Relaxed structures from a DFT study of one Ir atom on free-standing pristine monolayer 1T-PtSe2

They can include metastable forms and reference structures, such as a clean host or a free molecule. Learned potentials proposed many of the starting structures, and made any amorphous part.

A slab (IrPt16Se32, net moment 1 μB), relaxed in r2SCAN+rVV10:
49
Lattice="14.737 0 0 -7.3685 12.7626 0 0 0 17" pbc="T T F"
Se 11.757 3.006 6.946
Se 6.636 11.889 6.966
Se 10.039 5.895 7.134
Se 8.277 8.947 7.137
Pt 13.537 1.45 7.154
Se 0.878 2.629 7.164
Se 4.547 2.618 7.238
Se 8.258 2.66 7.179
Se 2.697 5.817 7.236
Se 6.376 5.811 7.195
Se -0.938 5.894 7.22
Se 4.591 9.012 7.18
Se -2.745 9.053 7.22
Se 0.944 9.07 7.212
Se -4.574 12.195 7.226
Se -0.885 12.237 7.213
Se 2.851 12.28 7.182
Pt 6.448 1.594 8.539
Pt 10.222 1.659 8.485
Pt 8.243 4.786 8.5
Pt -2.842 4.926 8.502
Pt 6.422 7.939 8.504
Pt 2.761 7.978 8.537
Pt 10.128 7.978 8.521
Pt -6.369 11.038 8.509
Pt 0.99 11.207 8.519
Pt 4.704 11.212 8.491
Pt 2.684 1.528 8.583
Pt 0.821 4.748 8.581
Pt 4.544 4.751 8.55
Pt -0.898 8.015 8.554
Pt -2.718 11.168 8.556
Ir -0.684 1.743 9.703
Se 8.374 0.585 9.825
Se 10.112 3.772 9.82
Se 8.274 6.905 9.83
Se 2.847 10.147 9.826
Se 6.478 10.064 9.827
Se 4.622 0.532 9.878
Se 2.682 3.676 9.896
Se 6.417 3.719 9.857
Se 0.928 6.923 9.873
Se 4.584 6.889 9.858
Se -2.763 6.984 9.888
Se -4.544 10.072 9.893
Se -0.851 10.143 9.866
Se 12.029 0.564 9.954
Se 1.071 0.206 10.054
Se -1.136 4.029 10.055

A slab (IrPt16Se32, net moment 1 μB), relaxed in r2SCAN+rVV10:
49
Lattice="14.737 0 0 -7.3685 12.7626 0 0 0 17" pbc="T T F"
Se 0.913 2.653 6.443
Se 4.654 2.689 6.371
Se 8.238 2.689 6.372
Se 11.978 2.652 6.443
Se 6.446 5.793 6.372
Se -0.923 5.851 6.436
Se 2.754 5.855 6.424
Se 10.137 5.855 6.424
Se -2.765 9.041 6.436
Se 0.919 9.041 6.436
Se 4.607 9.05 6.443
Se 8.284 9.05 6.442
Se -4.617 12.23 6.443
Se -0.923 12.224 6.425
Se 2.77 12.231 6.443
Se 6.445 12.232 6.454
Pt 2.779 1.607 7.737
Pt 6.445 1.604 7.726
Pt 10.112 1.607 7.738
Pt 4.61 4.783 7.725
Pt 8.281 4.783 7.725
Pt 6.446 7.957 7.737
Pt -0.923 1.598 7.784
Pt 0.92 4.787 7.759
Pt 11.971 4.787 7.759
Pt -0.923 7.978 7.762
Pt 2.762 7.977 7.759
Pt 10.129 7.977 7.759
Pt -6.449 11.168 7.784
Pt -2.765 11.169 7.759
Pt 0.919 11.169 7.759
Pt 4.602 11.168 7.784
Se 4.606 0.548 9.065
Se 8.284 0.547 9.066
Se -0.923 3.733 9.098
Se 2.775 3.719 9.065
Se 6.445 3.724 9.061
Se 10.116 3.719 9.066
Se -2.768 6.912 9.087
Se 0.921 6.913 9.087
Se 4.614 6.904 9.065
Se 8.277 6.904 9.066
Se -4.599 10.1 9.099
Se -0.923 10.108 9.087
Se 2.753 10.1 9.098
Se 0.789 0.458 9.208
Se 12.101 0.458 9.208
Se 6.445 10.255 9.208
Ir 6.445 12.232 10.629

A slab (IrPt16Se32, net moment 1 μB), relaxed in r2SCAN+rVV10:
49
Lattice="14.737 0 0 -7.3685 12.7626 0 0 0 17" pbc="T T F"
Se 4.595 2.615 6.442
Se 8.288 2.608 6.424
Se 11.981 2.615 6.442
Se -0.918 5.8 6.442
Se 2.756 5.8 6.441
Se 6.495 5.836 6.37
Se 10.08 5.836 6.371
Se 8.287 8.941 6.371
Se -2.758 9.002 6.424
Se 0.919 8.998 6.435
Se 4.596 9.002 6.424
Se -4.611 12.197 6.443
Se -0.923 12.188 6.435
Se 2.761 12.188 6.436
Se 6.449 12.197 6.443
Se 0.919 2.616 6.452
Pt 4.622 4.754 7.737
Pt 8.288 4.751 7.724
Pt 11.954 4.754 7.737
Pt 6.452 7.93 7.724
Pt 10.123 7.93 7.725
Pt 8.287 11.104 7.738
Pt 2.762 1.553 7.783
Pt 6.445 1.554 7.758
Pt 10.13 1.554 7.759
Pt 13.813 1.552 7.784
Pt 0.919 4.745 7.782
Pt -0.924 7.934 7.759
Pt 2.762 7.934 7.758
Pt -2.766 11.124 7.759
Pt 0.919 11.125 7.762
Pt 4.604 11.124 7.759
Se 4.611 0.485 9.098
Se 8.287 0.492 9.086
Se 11.964 0.485 9.099
Se 6.449 3.695 9.064
Se 10.126 3.694 9.065
Se -2.78 6.867 9.065
Se 0.919 6.88 9.098
Se 4.618 6.867 9.064
Se 8.287 6.87 9.06
Se -4.618 10.051 9.065
Se -0.925 10.06 9.086
Se 2.763 10.06 9.086
Se 6.456 10.051 9.065
Se 0.919 0.641 9.209
Se -0.792 3.604 9.207
Se 2.63 3.605 9.205
Ir 0.92 2.619 10.63

A slab (IrPt16Se32, net moment 3 μB), relaxed in r2SCAN+rVV10:
49
Lattice="14.737 0 0 -7.3685 12.7626 0 0 0 17" pbc="T T F"
Se 1.087 2.757 6.596
Se 4.675 2.701 6.76
Se -0.942 5.831 6.849
Se 2.836 5.891 6.755
Se 6.496 5.878 6.837
Se 11.934 2.62 6.905
Se 8.33 2.666 6.861
Se 10.169 5.844 6.901
Se -2.77 9.04 6.875
Se 0.908 9.043 6.855
Se 4.632 9.076 6.859
Se 8.301 9.079 6.901
Se -4.637 12.227 6.853
Se -0.928 12.222 6.858
Se 2.76 12.231 6.942
Se 6.39 12.22 6.906
Pt -0.728 1.71 7.927
Pt 2.797 1.644 8.087
Pt 0.979 4.798 8.083
Pt 4.645 4.81 8.118
Pt 2.769 7.972 8.148
Pt 6.445 1.605 8.152
Pt 8.313 4.789 8.191
Pt 11.974 4.754 8.227
Pt -4.601 7.981 8.21
Pt -0.926 7.963 8.184
Pt 6.461 7.997 8.19
Pt -2.781 11.174 8.185
Pt 0.896 11.155 8.212
Pt 8.258 11.187 8.229
Pt 10.115 1.575 8.281
Pt 4.576 11.163 8.28
Se 2.798 3.747 9.412
Se 8.203 0.523 9.547
Se 0.88 0.618 9.489
Se 4.586 0.567 9.468
Se -0.862 3.653 9.483
Se 6.448 3.731 9.481
Se -2.753 6.904 9.533
Se 0.942 6.885 9.465
Se 4.611 6.912 9.478
Se 8.287 6.914 9.526
Se 2.709 10.033 9.545
Se -4.612 10.12 9.534
Se -0.95 10.09 9.518
Se 10.135 3.714 9.569
Se 6.439 10.112 9.569
Se 11.485 0.244 10.01
Ir 13.421 1.375 10.404

A slab (IrPt16Se32, net moment 3 μB), relaxed in r2SCAN+rVV10:
49
Lattice="14.737 0 0 -7.3685 12.7626 0 0 0 17" pbc="T T F"
Se 0.963 2.714 6.631
Se 4.596 2.669 6.631
Se 6.434 5.853 6.631
Se 4.579 8.976 6.631
Se 8.347 2.625 6.689
Se -0.93 5.828 6.737
Se 10.171 5.83 6.71
Se 2.751 5.857 6.668
Se -2.741 9.027 6.71
Se 8.312 9.044 6.692
Se 0.935 9.059 6.737
Se -4.597 12.209 6.692
Se -0.884 12.207 6.709
Se 6.495 12.203 6.684
Se 11.958 2.558 6.915
Se 2.843 12.295 6.915
Pt -0.802 1.575 8.018
Pt 2.783 1.605 7.973
Pt 6.435 1.597 7.981
Pt 0.926 4.783 8.031
Pt 4.607 4.785 7.965
Pt 8.282 4.795 7.981
Pt -4.588 7.962 8.025
Pt -0.912 7.971 8.049
Pt 2.768 7.973 8.031
Pt 6.449 7.954 7.974
Pt -6.409 11.145 8.046
Pt 4.682 11.074 8.018
Pt -2.742 11.159 8.025
Pt 11.982 4.763 8.093
Pt 0.945 11.172 8.093
Pt 10.077 1.627 8.276
Se 4.603 0.544 9.319
Se 2.786 3.714 9.315
Se 6.44 3.727 9.295
Se 4.624 6.897 9.315
Se 8.277 6.908 9.319
Se 0.957 0.492 9.44
Se 8.154 0.528 9.435
Se -0.882 3.675 9.386
Se 10.067 3.842 9.435
Se -2.755 6.914 9.373
Se 0.933 6.906 9.376
Se -4.571 10.084 9.363
Se -0.918 10.097 9.373
Se 2.824 10.093 9.386
Se 6.5 10.092 9.44
Ir 5.767 12.624 9.754
Se 11.282 0.93 10.369

A slab (IrPt16Se32, net moment 3 μB), relaxed in r2SCAN+rVV10:
49
Lattice="14.737 0 0 -7.3685 12.7626 0 0 0 17" pbc="T T F"
Se 8.295 2.669 6.63
Se 11.928 2.714 6.63
Se 6.457 5.852 6.631
Se 8.312 8.976 6.63
Se 4.543 2.625 6.689
Se -0.916 5.828 6.736
Se 2.72 5.83 6.71
Se 10.14 5.856 6.668
Se 0.896 9.028 6.71
Se 4.579 9.045 6.693
Se -2.781 9.059 6.736
Se -0.962 12.207 6.71
Se 2.752 12.209 6.693
Se 6.395 12.203 6.684
Se 0.934 2.558 6.915
Se -4.689 12.295 6.915
Pt 6.455 1.597 7.981
Pt 10.107 1.605 7.973
Pt 13.693 1.575 8.017
Pt 4.609 4.795 7.981
Pt 8.284 4.785 7.966
Pt 11.965 4.783 8.03
Pt -0.934 7.971 8.049
Pt 2.742 7.963 8.026
Pt 6.442 7.954 7.973
Pt 10.123 7.973 8.03
Pt 4.564 11.146 8.047
Pt 8.209 11.074 8.017
Pt 0.896 11.159 8.025
Pt 0.909 4.763 8.093
Pt -2.791 11.172 8.093
Pt 2.813 1.627 8.277
Se 8.287 0.545 9.319
Se 6.45 3.726 9.295
Se 10.105 3.714 9.315
Se 4.614 6.908 9.319
Se 8.267 6.898 9.315
Se 4.737 0.528 9.435
Se 11.934 0.494 9.44
Se -0.964 3.675 9.385
Se 2.824 3.842 9.435
Se -2.779 6.906 9.375
Se 0.909 6.914 9.373
Se -4.67 10.093 9.385
Se -0.928 10.097 9.373
Se 2.725 10.084 9.364
Se 6.392 10.092 9.441
Ir 7.125 12.623 9.752
Se 1.607 0.931 10.37

A slab (IrPt16Se32, net moment 3 μB), relaxed in r2SCAN+rVV10:
49
Lattice="14.737 0 0 -7.3685 12.7626 0 0 0 17" pbc="T T F"
Se 0.908 2.604 6.342
Se 4.62 2.61 6.342
Se -0.922 5.789 6.346
Se 6.464 5.817 6.329
Se 2.879 5.86 6.255
Se 0.929 8.997 6.347
Se 4.634 8.99 6.327
Se 8.298 2.613 6.375
Se 11.966 2.596 6.356
Se 10.129 5.799 6.353
Se -2.754 8.986 6.36
Se 8.312 8.986 6.351
Se -4.602 12.185 6.364
Se -0.911 12.185 6.365
Se 2.782 12.199 6.382
Se 6.472 12.183 6.365
Ir 13.787 1.541 7.643
Pt 0.949 4.752 7.605
Pt 6.449 1.547 7.69
Pt 2.761 1.554 7.669
Pt 10.133 1.553 7.715
Pt 4.614 4.747 7.65
Pt 8.291 4.744 7.691
Pt 11.967 4.737 7.664
Pt -0.907 7.923 7.674
Pt 2.782 7.926 7.651
Pt 6.46 7.93 7.663
Pt 10.151 7.915 7.689
Pt -2.757 11.118 7.684
Pt 0.932 11.119 7.689
Pt 4.627 11.117 7.686
Pt 8.301 11.123 7.688
Se 0.904 0.513 8.991
Se 4.605 0.484 9.01
Se 8.278 0.474 9.034
Se 11.993 0.536 9.03
Se 2.738 3.691 8.966
Se 6.442 3.682 9.005
Se 10.178 3.668 9.033
Se -2.73 6.849 9.021
Se 0.933 6.842 8.98
Se 4.614 6.867 8.991
Se 8.293 6.871 9.012
Se -4.587 10.041 9.013
Se -0.912 10.048 9.006
Se 2.773 10.041 9.006
Se 6.46 10.051 9.006
Pt -0.885 3.645 9.063
Se 12.458 2.919 10.745

A slab (IrPt16Se32, net moment 3 μB), relaxed in r2SCAN+rVV10:
49
Lattice="14.737 0 0 -7.3685 12.7626 0 0 0 17" pbc="T T F"
Se 1.087 2.669 6.452
Se 2.894 5.895 6.461
Se 6.513 5.865 6.522
Se 4.595 8.93 6.498
Se 2.669 12.173 6.494
Se 6.346 12.253 6.524
Se 4.65 2.634 6.55
Se 8.204 2.653 6.565
Se -2.783 8.975 6.614
Se 0.871 8.95 6.57
Se 8.301 9.042 6.596
Se -4.605 12.22 6.566
Se -0.97 12.187 6.577
Se -0.998 5.707 6.717
Se 10.254 5.726 6.726
Se 12.041 2.485 6.841
Pt 1.048 4.825 7.747
Pt 4.528 11.11 7.741
Pt 10.04 1.518 7.808
Pt 4.653 4.784 7.835
Pt 6.434 1.548 7.92
Pt 2.834 1.569 7.893
Pt 8.289 4.75 7.92
Pt -0.954 7.899 7.945
Pt 2.763 7.939 7.873
Pt 6.445 7.983 7.886
Pt -2.795 11.12 7.911
Pt 0.87 11.097 7.87
Pt 8.227 11.233 7.857
Pt 10.121 7.936 7.951
Pt 12.003 4.625 8.228
Ir 12.671 0.801 8.388
Pt -0.186 2.639 8.55
Se 8.284 0.444 9.208
Se 2.812 3.744 9.168
Se 6.438 3.703 9.219
Se 0.921 6.82 9.21
Se 4.619 6.895 9.189
Se -0.951 10.044 9.237
Se -4.674 10.109 9.22
Se 2.754 10.097 9.171
Se 6.367 10.161 9.16
Se 4.6 0.475 9.255
Se 0.921 0.578 9.261
Se 9.996 3.574 9.302
Se -2.786 6.9 9.35
Se 8.262 6.889 9.25
Se -1.446 3.52 10.343
Se 12.004 1.477 10.548

A slab (IrPt16Se32, net moment 3 μB), relaxed in r2SCAN+rVV10:
49
Lattice="14.737 0 0 -7.3685 12.7626 0 0 0 17" pbc="T T F"
Se 2.676 12.183 6.419
Se 8.138 2.675 6.471
Se 6.361 5.802 6.544
Se 10.103 5.765 6.476
Se 4.541 8.904 6.472
Se -2.789 9.027 6.504
Se 0.884 8.999 6.549
Se 8.2 9.062 6.477
Se -0.977 12.222 6.548
Se 12.009 2.585 6.593
Se -0.892 5.809 6.647
Se -4.628 12.279 6.647
Se 6.399 12.303 6.594
Se 4.514 2.647 6.677
Se 2.706 5.78 6.677
Se 0.783 2.581 7.158
Pt 10.039 1.58 7.684
Pt 4.544 11.098 7.685
Pt 8.243 4.756 7.839
Pt 10.08 7.949 7.781
Pt 6.396 7.955 7.839
Pt 0.883 11.147 7.833
Pt 6.428 1.57 7.904
Pt 11.941 4.758 7.888
Pt -0.961 7.974 7.889
Pt 2.73 7.975 7.905
Pt -2.787 11.137 7.889
Pt 8.247 11.157 7.889
Pt 4.574 4.77 7.979
Pt 2.816 1.531 8.141
Pt 0.889 4.867 8.141
Ir 12.49 0.833 8.284
Se 8.337 0.509 9.135
Se 10.072 3.635 9.12
Se 8.264 6.9 9.141
Se 6.34 10.1 9.121
Se 2.765 10.16 9.135
Se 6.455 3.702 9.24
Se -2.856 6.917 9.152
Se 4.59 6.933 9.24
Se -4.65 10.024 9.152
Se -0.943 10.093 9.202
Se 4.704 0.441 9.307
Se 0.89 7.047 9.307
Pt -0.231 1.995 9.394
Se 2.797 3.744 9.447
Se 1.29 0.16 9.588
Se -1.061 4.229 9.587
Se 12.625 0.908 10.581

A slab (IrPt16Se32, net moment 3 μB), relaxed in r2SCAN+rVV10:
49
Lattice="14.737 0 0 -7.3685 12.7626 0 0 0 17" pbc="T T F"
Se 11.653 2.907 6.923
Se 6.501 11.833 6.925
Se 10.061 5.872 7.15
Se 2.927 12.328 7.109
Se 8.133 2.708 7.176
Se 6.37 5.808 7.235
Se 4.567 8.886 7.178
Se 8.272 8.973 7.151
Se -2.746 9.052 7.232
Se 4.553 2.647 7.336
Se 2.725 5.814 7.336
Se -0.88 5.891 7.277
Se 0.952 9.079 7.287
Se -4.55 12.249 7.279
Se -0.873 12.241 7.287
Ir 12.438 0.802 7.658
Se 0.769 2.572 7.693
Pt 10.038 1.704 8.488
Pt 8.248 4.795 8.535
Pt -2.804 4.855 8.494
Pt 6.433 7.94 8.535
Pt -4.607 7.978 8.533
Pt 4.651 11.037 8.492
Pt -6.409 11.101 8.497
Pt 6.439 1.6 8.616
Pt 4.571 4.769 8.643
Pt -0.909 8.014 8.598
Pt 2.76 7.97 8.617
Pt -2.726 11.162 8.598
Pt 0.988 11.208 8.61
Pt 2.784 1.535 8.732
Pt 0.876 4.836 8.732
Pt -0.657 1.747 9.538
Se 10.106 3.794 9.847
Se 6.495 10.049 9.849
Se 8.338 0.581 9.913
Se 6.45 3.731 9.932
Se -2.779 6.947 9.886
Se 4.612 6.915 9.933
Se 8.292 6.917 9.861
Se -4.584 10.076 9.887
Se -0.893 10.122 9.924
Se 2.827 10.124 9.914
Se 4.673 0.484 9.988
Se 11.969 0.53 10.023
Se 2.746 3.715 10.037
Se 0.911 6.998 9.987
Se 1.12 0.229 10.077
Se -1.087 4.045 10.072

A slab (IrPt16Se32, net moment 3 μB), relaxed in r2SCAN+rVV10:
49
Lattice="14.737 0 0 -7.3685 12.7626 0 0 0 17" pbc="T T F"
Se 8.234 2.667 6.804
Se 11.907 2.673 6.816
Se 6.402 5.832 6.847
Se 10.123 5.788 6.826
Se -2.777 9.032 6.85
Se 4.588 9.009 6.817
Se 8.23 9.072 6.836
Se 2.742 12.22 6.823
Se 4.527 2.648 6.876
Se 0.916 2.661 6.887
Se -0.941 5.824 6.91
Se 2.716 5.801 6.877
Se 0.885 9.019 6.854
Se -4.639 12.223 6.924
Se -0.961 12.211 6.854
Se 6.445 12.213 6.868
Ir 13.717 1.582 7.875
Pt 10.086 1.602 8.125
Pt 10.098 7.955 8.131
Pt 4.594 11.146 8.139
Pt 6.417 1.584 8.161
Pt 4.565 4.768 8.204
Pt 8.255 4.769 8.163
Pt 11.952 4.767 8.237
Pt -0.948 7.968 8.203
Pt 2.739 7.967 8.165
Pt 6.414 7.965 8.172
Pt -2.781 11.146 8.209
Pt 0.901 11.157 8.164
Pt 2.753 1.554 8.282
Pt 0.884 4.801 8.273
Pt 8.274 11.156 8.263
Se 11.992 0.564 9.416
Se 4.644 0.512 9.541
Se 8.262 0.527 9.477
Se 6.425 3.706 9.499
Se 10.079 3.695 9.505
Se -2.829 6.925 9.502
Se 4.578 6.908 9.504
Se 8.267 6.901 9.478
Se 0.923 6.955 9.537
Se -4.613 10.027 9.514
Se -0.927 10.097 9.515
Se 2.748 10.094 9.479
Se 6.398 10.08 9.521
Se 2.724 3.703 9.575
Se -0.97 4.227 9.924
Se 1.36 0.22 9.951
Pt -0.224 1.972 10.196

A slab (IrPt16Se32, net moment 3 μB), relaxed in r2SCAN+rVV10:
49
Lattice="14.737 0 0 -7.3685 12.7626 0 0 0 17" pbc="T T F"
Se 11.834 2.854 6.886
Se 6.545 12.014 6.886
Se 0.899 2.648 7.01
Se 4.52 2.627 7.044
Se 8.233 2.666 6.978
Se 2.692 5.794 7.044
Se 6.38 5.812 7.006
Se 10.092 5.832 6.985
Se -2.764 9.041 7.032
Se 0.907 9.039 7.021
Se 4.582 8.99 6.978
Se 8.253 9.017 6.985
Se -0.93 12.222 7.021
Se 2.789 12.247 6.973
Se -0.955 5.858 7.076
Se -4.616 12.2 7.076
Ir 13.631 1.49 7.634
Pt 6.428 1.587 8.336
Pt 10.126 1.651 8.272
Pt 8.242 4.777 8.321
Pt 6.414 7.942 8.321
Pt 2.745 7.966 8.336
Pt 10.11 7.966 8.319
Pt 4.649 11.137 8.272
Pt 0.94 11.18 8.327
Pt 2.713 1.542 8.421
Pt 0.849 4.772 8.421
Pt 4.544 4.752 8.364
Pt 11.92 4.85 8.4
Pt -0.927 7.994 8.378
Pt 8.317 11.091 8.4
Pt -2.752 11.156 8.378
Se 12.096 0.604 9.515
Se 8.312 0.551 9.637
Se 8.265 6.901 9.642
Se 2.789 10.116 9.637
Se 4.628 0.523 9.701
Se 2.695 3.685 9.727
Se 6.413 3.71 9.665
Se 10.08 3.73 9.66
Se 0.924 6.939 9.701
Se 4.576 6.892 9.665
Se -2.802 6.98 9.712
Se -4.568 10.039 9.712
Se -0.89 10.123 9.685
Se 6.427 10.058 9.66
Se 1.25 0.22 10.033
Se -1.029 4.165 10.033
Pt -0.497 1.842 10.114

A slab (IrPt16Se32, net moment 3 μB), relaxed in r2SCAN+rVV10:
49
Lattice="14.737 0 0 -7.3685 12.7626 0 0 0 17" pbc="T T F"
Ir 13.806 1.144 6.595
Se 6.452 11.665 6.989
Se -4.618 12.23 7.427
Se 2.774 12.232 7.428
Se 0.823 2.67 7.511
Se 4.588 2.664 7.463
Se 8.303 2.666 7.464
Se 12.066 2.678 7.519
Se 6.445 5.82 7.48
Se 2.722 5.853 7.531
Se 10.168 5.855 7.535
Se -2.76 9.046 7.52
Se 0.914 9.047 7.517
Se 4.569 8.962 7.452
Se 8.325 8.961 7.453
Se -0.922 12.232 7.47
Se -0.925 5.894 7.588
Pt 4.615 11.145 8.717
Pt 8.279 11.143 8.719
Pt 2.73 1.581 8.768
Pt 6.445 1.604 8.787
Pt 10.16 1.583 8.771
Pt 4.591 4.776 8.812
Pt 8.299 4.777 8.815
Pt 2.754 7.981 8.846
Pt 6.446 7.951 8.785
Pt -2.774 11.191 8.807
Pt 0.93 11.192 8.806
Pt -2.744 4.845 8.918
Pt 0.896 4.842 8.913
Pt -4.599 7.982 8.851
Pt -0.922 8.026 8.88
Pt -0.924 1.823 9.074
Se 0.904 0.479 10.093
Se 11.987 0.479 10.094
Se 4.578 0.564 10.096
Se 8.313 0.564 10.096
Se 2.752 3.695 10.145
Se 6.444 3.718 10.122
Se 10.137 3.697 10.15
Se 4.61 6.905 10.14
Se 8.28 6.906 10.143
Se -4.622 10.148 10.139
Se 2.777 10.145 10.137
Se 6.446 10.103 10.056
Se -2.762 7.001 10.245
Se 0.919 6.998 10.24
Se -0.922 10.164 10.159
Se -0.923 3.918 10.405

A slab (IrPt16Se32, net moment 3 μB), relaxed in r2SCAN+rVV10:
49
Lattice="14.737 0 0 -7.3685 12.7626 0 0 0 17" pbc="T T F"
Pt 4.179 10.921 6.885
Se 4.71 8.598 6.963
Se 2.432 12.544 6.968
Se 4.571 2.64 7.313
Se 8.25 2.724 7.287
Se 11.991 2.706 7.339
Se 2.757 5.824 7.295
Se 6.483 5.784 7.286
Se -0.896 5.872 7.332
Se 8.338 9.034 7.337
Se -2.733 9.054 7.333
Se 0.985 9.081 7.271
Se -0.947 12.241 7.298
Se 0.891 2.648 7.362
Se 10.153 5.864 7.356
Se -4.631 12.214 7.361
Se 6.322 12.161 7.483
Pt 6.433 1.609 8.621
Pt 10.101 1.673 8.599
Pt 4.608 4.77 8.62
Pt 6.498 7.914 8.597
Pt -0.864 8.012 8.634
Pt 2.832 7.993 8.576
Pt 0.967 11.222 8.579
Pt 2.74 1.584 8.671
Pt 13.769 1.627 8.727
Pt -2.734 4.822 8.678
Pt 0.936 4.798 8.662
Pt 8.308 4.799 8.679
Pt -4.561 7.987 8.677
Pt 8.292 11.114 8.726
Pt -2.748 11.177 8.663
Ir 4.787 11.276 9.366
Se 8.297 0.564 9.924
Se 4.635 6.907 9.921
Se 0.892 0.517 10.025
Se 4.611 0.543 9.977
Se 2.773 3.725 9.976
Se 6.444 3.723 9.966
Se 10.164 3.748 10.014
Se -0.901 3.775 10.02
Se 8.325 6.932 10.013
Se -2.699 6.952 9.992
Se 0.99 6.97 9.953
Se -4.553 10.098 10.02
Se -0.84 10.137 9.955
Se 2.782 10.116 9.988
Se 11.873 0.752 10.115
Se 6.582 9.911 10.109

A slab (IrPt16Se32, net moment 3 μB), relaxed in r2SCAN+rVV10:
49
Lattice="14.737 0 0 -7.3685 12.7626 0 0 0 17" pbc="T T F"
Pt 3.964 10.692 6.777
Se 4.663 8.456 6.992
Se 2.393 12.489 7.1
Se 2.761 5.8 7.433
Se 0.954 9.064 7.406
Se 8.325 9.067 7.435
Se -0.958 12.246 7.447
Se 4.619 2.649 7.465
Se 0.944 2.693 7.503
Se 8.332 2.696 7.492
Se 12.024 2.695 7.498
Se 6.525 5.784 7.45
Se -0.898 5.863 7.487
Se 10.153 5.858 7.501
Se -2.751 9.061 7.47
Se -4.603 12.239 7.495
Se 6.394 12.272 7.555
Pt 2.81 7.964 8.686
Pt 6.463 7.961 8.686
Pt 0.919 11.198 8.721
Pt 2.78 1.605 8.814
Pt 6.472 1.605 8.784
Pt 10.177 1.599 8.783
Pt -2.733 4.814 8.828
Pt 0.95 4.816 8.823
Pt 4.634 4.78 8.765
Pt 8.328 4.793 8.847
Pt -4.589 8.001 8.797
Pt -0.891 8.005 8.777
Pt -2.757 11.182 8.809
Pt 8.284 11.169 8.815
Pt -0.894 1.661 8.869
Ir 4.618 11.327 9.087
Se 4.633 6.932 10.039
Se 6.393 10.101 10.037
Se 4.636 0.548 10.125
Se 8.32 0.527 10.091
Se 2.801 3.745 10.126
Se 6.462 3.725 10.13
Se -2.736 6.954 10.133
Se 0.973 6.987 10.104
Se 8.283 6.98 10.13
Se -4.599 10.108 10.142
Se -0.873 10.122 10.103
Se 2.762 10.118 10.085
Se 0.94 0.538 10.152
Se 12.02 0.65 10.223
Se 10.187 3.705 10.164
Se -0.895 3.796 10.191

A slab (IrPt16Se32, net moment 3 μB), relaxed in r2SCAN+rVV10:
49
Lattice="14.737 0 0 -7.3685 12.7626 0 0 0 17" pbc="T T F"
Se 10.902 0.061 6.749
Pt 2.26 10.921 6.755
Se 1.022 8.848 7.24
Se 8.293 2.696 7.346
Se 4.637 8.951 7.308
Se 6.559 12.241 7.329
Se 4.656 2.634 7.432
Se 0.986 2.688 7.422
Se 12.081 2.82 7.4
Se 2.812 5.792 7.423
Se 6.495 5.832 7.423
Se 8.338 9.033 7.435
Se -0.938 12.154 7.433
Se -0.895 5.918 7.511
Se 10.179 5.869 7.475
Se -2.742 9.061 7.509
Se -4.567 12.222 7.455
Ir 4.572 11.165 8.464
Pt 10.206 1.649 8.576
Pt -0.875 1.606 8.695
Pt 6.512 1.56 8.719
Pt 2.824 7.922 8.71
Pt 6.473 7.973 8.715
Pt -6.439 11.172 8.739
Pt 2.803 1.598 8.76
Pt -2.72 4.83 8.833
Pt 0.959 4.796 8.777
Pt 4.657 4.758 8.754
Pt 8.322 4.781 8.755
Pt -4.589 7.984 8.812
Pt 0.799 10.999 8.824
Pt -2.773 11.169 8.838
Pt -0.906 8.04 8.862
Se 8.421 0.439 9.88
Se 11.975 0.484 9.883
Se 6.331 10.167 9.94
Se 2.837 10.1 9.955
Se 0.928 0.534 10.052
Se 4.656 0.555 10.101
Se -0.875 3.71 10.105
Se 2.803 3.721 10.085
Se 6.506 3.679 10.064
Se 10.137 3.67 10.086
Se 0.978 6.927 10.118
Se 4.656 6.906 10.058
Se 8.301 6.912 10.107
Se -2.722 6.968 10.156
Se -4.636 10.101 10.158
Se -0.992 10.124 10.251

A slab (IrPt16Se32, net moment 3 μB), relaxed in r2SCAN+rVV10:
49
Lattice="14.737 0 0 -7.3685 12.7626 0 0 0 17" pbc="T T F"
Se 0.968 2.723 6.813
Se -4.652 12.272 6.84
Se 6.525 12.337 6.776
Se 4.623 2.705 6.87
Se 8.287 2.667 6.862
Se 11.965 2.681 6.853
Se -0.924 5.896 6.879
Se 2.797 5.935 6.901
Se 6.436 5.901 6.9
Se 10.126 5.885 6.88
Se 4.615 9.05 6.919
Se -2.772 9.056 6.874
Se 8.265 9.067 6.912
Se -0.864 12.26 6.875
Se 0.92 9.076 6.967
Se 2.785 12.183 6.97
Ir 4.738 11.263 7.915
Pt -0.882 1.655 8.135
Pt 2.769 1.638 8.176
Pt 6.456 1.624 8.207
Pt 10.133 1.592 8.191
Pt -2.768 4.808 8.192
Pt 0.929 4.829 8.182
Pt 4.611 4.829 8.226
Pt 8.296 4.8 8.195
Pt -4.613 8.005 8.219
Pt -0.945 8.001 8.24
Pt -2.782 11.206 8.158
Pt 8.262 11.211 8.219
Pt 2.725 8.014 8.32
Pt 6.471 7.991 8.282
Pt 0.895 11.175 8.321
Se 12.034 0.509 9.45
Se 0.923 0.595 9.506
Se 4.597 0.557 9.504
Se 6.455 3.745 9.533
Se 10.133 3.73 9.51
Se -0.907 3.762 9.502
Se 2.76 3.752 9.517
Se -2.784 6.923 9.539
Se -4.602 10.161 9.511
Se 8.291 0.578 9.57
Se 0.874 6.89 9.572
Se 8.317 6.89 9.557
Se 4.607 6.954 9.597
Se -1.023 10.14 9.555
Se 6.849 9.914 9.902
Se 2.222 9.865 10.017
Pt 4.507 10.378 10.224
